Relaxed surfaces of Ca5InAl5 (P-6m2)

Miller indices refer to the conventional cell with roughly a = 5.6 Å, c = 10.4 Å. A slab's termination, or an adsorbate's site, needn't be the most stable one. Unless it was free, the lattice is the bulk crystal's, which may come from another functional.

A (0001) slab (5 Al, 5 Ca and 1 In atoms), relaxed in RPBE with the first 6 atoms held:
11
Lattice="5.6743 0 0 -2.8372 4.9141 0 0 0 23.5315" pbc="T T F"
Al 1.455 0.84 10.772
Al 4.219 0.84 10.772
Al 2.837 3.233 10.772
Ca 0 3.276 12.57
Al 0 0 12.933
Ca 2.837 1.638 14.033
Ca 2.837 1.638 7.8
Al 0 0 8.467
Ca 0 3.276 9.086
In 0 3.276 15.695
Ca 0 0 16.122

A (0001) slab (5 Al, 5 Ca and 1 In atoms), relaxed in RPBE with the first 7 atoms held:
11
Lattice="5.6743 0 0 -2.8372 4.9141 0 0 0 23.5315" pbc="T T F"
Ca 2.837 1.638 6.55
Al 0 0 7.217
Ca 0 3.276 7.836
Al 1.455 0.84 9.522
Al 4.219 0.84 9.522
Al 2.837 3.233 9.522
Ca 0 3.276 11.32
Al 0 0 11.784
Ca 2.837 1.638 12.949
In 0 3.276 14.488
Ca 0 0 14.973

A (0001) slab (5 Al, 5 Ca and 1 In atoms), relaxed in RPBE with the first 5 atoms held:
11
Lattice="5.6743 0 0 -2.8372 4.9141 0 0 0 23.5315" pbc="T T F"
Ca 0 0 6.159
In 0 3.276 6.586
Ca 2.837 1.638 8.248
Al 0 0 9.349
Ca 0 3.276 9.711
Al 1.452 0.838 11.547
Al 4.222 0.838 11.547
Al 2.837 3.237 11.547
Ca 0 3.276 13.224
Al 0 0 13.856
Ca 2.837 1.638 14.518

A (0001) slab with N added as an adsorbate (5 Al, 5 Ca, 1 In and 1 N atoms), relaxed in RPBE with the first 5 atoms held:
12
Lattice="5.6743 0 0 -2.8372 4.9141 0 0 0 23.5315" pbc="T T F"
Ca 0 0 6.159
In 0 3.276 6.586
Ca 2.837 1.638 8.248
Al 0 0 9.349
Ca 0 3.276 9.711
Al 4.218 0.871 11.474
Al 2.721 3.231 11.485
Al 1.435 0.84 11.709
Ca -0.097 3.366 13.264
N 1.514 0.487 13.602
Al 2.581 4.883 13.895
Ca 2.805 1.696 14.84

A (0001) slab with N added as an adsorbate (5 Al, 5 Ca, 1 In and 1 N atoms), relaxed in RPBE with the first 5 atoms held:
12
Lattice="5.6743 0 0 -2.8372 4.9141 0 0 0 23.5315" pbc="T T F"
Ca 0 0 6.159
In 0 3.276 6.586
Ca 2.837 1.638 8.248
Al 0 0 9.349
Ca 0 3.276 9.711
Al 4.194 0.807 11.484
Al 2.796 3.229 11.484
Al 1.445 0.834 11.686
Ca -0.019 3.265 13.272
N 1.372 0.792 13.6
Al 2.62 4.789 13.884
Ca 2.862 1.652 14.881
